Relaxed crystal structures

ErPtIn (P-62m), relaxed in r2SCAN:
{"group": "P-62m", "cell": {"a": 7.545, "c": 3.865}, "sites": [["Er", "3f", 0.4064, 0, 0], ["Pt", "1a", 0, 0, 0], ["Pt", "2d", "1/3", "2/3", 0.5], ["In", "3g", 0.7399, 0, 0.5]]}

MgPtIn (P-62m), relaxed in r2SCAN:
{"group": "P-62m", "cell": {"a": 7.38, "c": 3.643}, "sites": [["Mg", "3f", 0.3944, 0, 0], ["Pt", "1a", 0, 0, 0], ["Pt", "2d", "1/3", "2/3", 0.5], ["In", "3g", 0.7259, 0, 0.5]]}

Mg6In2Sn (P-62m), relaxed in r2SCAN:
{"group": "P-62m", "cell": {"a": 8.399, "c": 3.344}, "sites": [["Mg", "3f", 0.3698, 0, 0], ["Sn", "1a", 0, 0, 0], ["In", "2d", "1/3", "2/3", 0.5], ["Mg", "3g", 0.703, 0, 0.5]]}

Mg6Cd2Sn (P-62m), relaxed in r2SCAN:
{"group": "P-62m", "cell": {"a": 8.243, "c": 3.357}, "sites": [["Mg", "3f", 0.3736, 0, 0], ["Sn", "1a", 0, 0, 0], ["Cd", "2d", "1/3", "2/3", 0.5], ["Mg", "3g", 0.7014, 0, 0.5]]}

Mg6TlIn2 (P-62m), relaxed in r2SCAN:
{"group": "P-62m", "cell": {"a": 8.241, "c": 3.463}, "sites": [["Mg", "3f", 0.3719, 0, 0], ["Tl", "1a", 0, 0, 0], ["In", "2d", "1/3", "2/3", 0.5], ["Mg", "3g", 0.7102, 0, 0.5]]}

Mg3Pt2AuIn3 (P-62m), relaxed in r2SCAN:
{"group": "P-62m", "cell": {"a": 7.623, "c": 3.431}, "sites": [["Mg", "3f", 0.388, 0, 0], ["Au", "1a", 0, 0, 0], ["Pt", "2d", "1/3", "2/3", 0.5], ["In", "3g", 0.7093, 0, 0.5]]}

Mg3PtAu2In3 (P-62m), relaxed in r2SCAN:
{"group": "P-62m", "cell": {"a": 7.606, "c": 3.555}, "sites": [["Mg", "3f", 0.3849, 0, 0], ["Pt", "1a", 0, 0, 0], ["Au", "2d", "1/3", "2/3", 0.5], ["In", "3g", 0.7263, 0, 0.5]]}

MgPtIn (Pnma), relaxed in r2SCAN:
{"group": "Pnma", "cell": {"a": 6.404, "b": 4.074, "c": 8.808}, "sites": [["Mg", "4c", 0.0308, 0.25, 0.6839], ["Pt", "4c", 0.2569, 0.25, 0.3534], ["In", "4c", 0.171, 0.25, 0.0535]]}
